Relaxed structures from a DFT study of H2 adsorbed on Ru(0001) precovered with 2.5 acac per nm²

They can include metastable forms and reference structures, such as a clean host or a free molecule. Learned potentials proposed many of the starting structures, and made any amorphous part.

A slab (C20H30O8Ru100), relaxed in rev-vdW-DF2 with the first 50 atoms held:
158
Lattice="13.5531 0 0 -6.7765 11.7373 0 0 0 27.5" pbc="T T F"
Ru 0 1.565 6
Ru 2.711 1.565 6
Ru 5.421 1.565 6
Ru 8.132 1.565 6
Ru 10.842 1.565 6
Ru -1.355 3.912 6
Ru 1.355 3.912 6
Ru 4.066 3.912 6
Ru 6.777 3.912 6
Ru 9.487 3.912 6
Ru -2.711 6.26 6
Ru 0 6.26 6
Ru 2.711 6.26 6
Ru 5.421 6.26 6
Ru 8.132 6.26 6
Ru -4.066 8.607 6
Ru -1.355 8.607 6
Ru 1.355 8.607 6
Ru 4.066 8.607 6
Ru 6.776 8.607 6
Ru -5.421 10.955 6
Ru -2.711 10.955 6
Ru 0 10.955 6
Ru 2.711 10.955 6
Ru 5.421 10.955 6
Ru 1.355 0.782 8.138
Ru 4.066 0.782 8.138
Ru 6.777 0.782 8.138
Ru 9.487 0.782 8.138
Ru 12.198 0.782 8.138
Ru 0 3.13 8.138
Ru 2.711 3.13 8.138
Ru 5.421 3.13 8.138
Ru 8.132 3.13 8.138
Ru 10.843 3.13 8.138
Ru -1.355 5.477 8.138
Ru 1.355 5.477 8.138
Ru 4.066 5.477 8.138
Ru 6.777 5.477 8.138
Ru 9.487 5.477 8.138
Ru -2.711 7.825 8.138
Ru 0 7.825 8.138
Ru 2.711 7.825 8.138
Ru 5.421 7.825 8.138
Ru 8.132 7.825 8.138
Ru -4.066 10.172 8.138
Ru -1.355 10.172 8.138
Ru 1.355 10.172 8.138
Ru 4.066 10.172 8.138
Ru 6.777 10.172 8.138
Ru 0.014 1.572 10.274
Ru 2.712 1.56 10.257
Ru 5.433 1.565 10.284
Ru 8.126 1.566 10.253
Ru 10.851 1.573 10.256
Ru -1.356 3.913 10.325
Ru 1.34 3.904 10.278
Ru 4.063 3.906 10.276
Ru 6.759 3.916 10.257
Ru 9.487 3.909 10.264
Ru -2.708 6.262 10.28
Ru -0.009 6.26 10.289
Ru 2.716 6.259 10.281
Ru 5.414 6.265 10.271
Ru 8.119 6.273 10.261
Ru -4.063 8.613 10.286
Ru -1.362 8.608 10.279
Ru 1.358 8.599 10.287
Ru 4.068 8.597 10.278
Ru 6.771 8.606 10.289
Ru -5.412 10.948 10.254
Ru 2.7 10.948 10.258
Ru -2.721 10.961 10.269
Ru 0.006 10.955 10.276
Ru 5.43 10.956 10.268
Ru 4.094 0.797 12.312
Ru 9.513 0.787 12.325
Ru 12.175 0.772 12.29
Ru 2.746 3.095 12.299
Ru 5.417 3.11 12.313
Ru 8.161 3.177 12.334
Ru 4.084 5.431 12.342
Ru 6.817 5.475 12.302
Ru 9.435 5.5 12.304
Ru -0.001 7.838 12.345
Ru 2.747 7.812 12.34
Ru 8.129 7.824 12.316
Ru -1.379 10.2 12.314
Ru 4.1 10.21 12.323
Ru 6.786 10.181 12.302
Ru 1.336 0.79 12.442
Ru 6.783 0.781 12.431
Ru 0.007 3.079 12.388
Ru 10.76 3.116 12.368
Ru 1.37 5.443 12.359
Ru -1.393 5.474 12.405
Ru -2.726 7.836 12.365
Ru -4.071 10.206 12.386
Ru 1.358 10.185 12.351
Ru 5.469 7.81 12.474
O 9.236 2.812 14.097
H 2.019 5.564 14.137
C 9.087 1.423 14.345
O 3.103 7.782 14.342
C 0.719 0.224 14.44
C 1.176 1.654 14.427
O 0.21 2.602 14.401
O 0.015 7.663 14.382
C 4.358 8.224 14.424
O 1.285 10.427 14.369
H 3.892 10.38 14.389
C 7.641 1.053 14.492
O 4.362 5.228 14.455
C -0.09 6.363 14.475
O -2.746 7.679 14.457
O -4.273 10.355 14.515
C -1.372 5.697 14.605
C 0.436 11.432 14.57
H 13.215 0.186 14.748
C -2.612 6.422 14.722
C 5.486 7.327 14.673
H -1.349 10.187 14.742
H 2.85 2.983 14.864
C 1.132 5.593 14.878
H 6.999 1.799 14.983
H -1.356 4.69 15.03
C 5.285 5.935 14.977
H 8.837 6.134 15.047
C 4.461 9.617 14.989
H 5.496 9.951 15.12
C -5.235 10.931 15.087
H 3.162 1.268 15.24
C 2.39 2.051 15.244
H 0.905 4.57 15.195
H 6.346 7.788 15.167
H 5.225 0.137 15.342
H 11.043 1.204 15.267
C -0.848 11.036 15.256
H 6.862 4.577 15.439
H 9.818 4.655 15.359
C 9.793 5.751 15.433
C 9.98 1.027 15.504
H 1.658 6.178 15.651
H 3.049 11.715 15.774
C 6.163 5.241 15.982
H 3.926 9.633 15.958
H 2.073 2.248 16.287
H -0.598 10.652 16.263
H 9.719 1.652 16.38
H 9.863 6.038 16.5
C -5.5 10.565 16.522
H 5.537 4.598 16.617
H 6.743 5.938 16.599
H -5.235 9.515 16.708
H 7.01 10.76 16.808
H -4.861 11.194 17.166
H 8.225 7.599 19.115
H 7.483 7.492 19.16
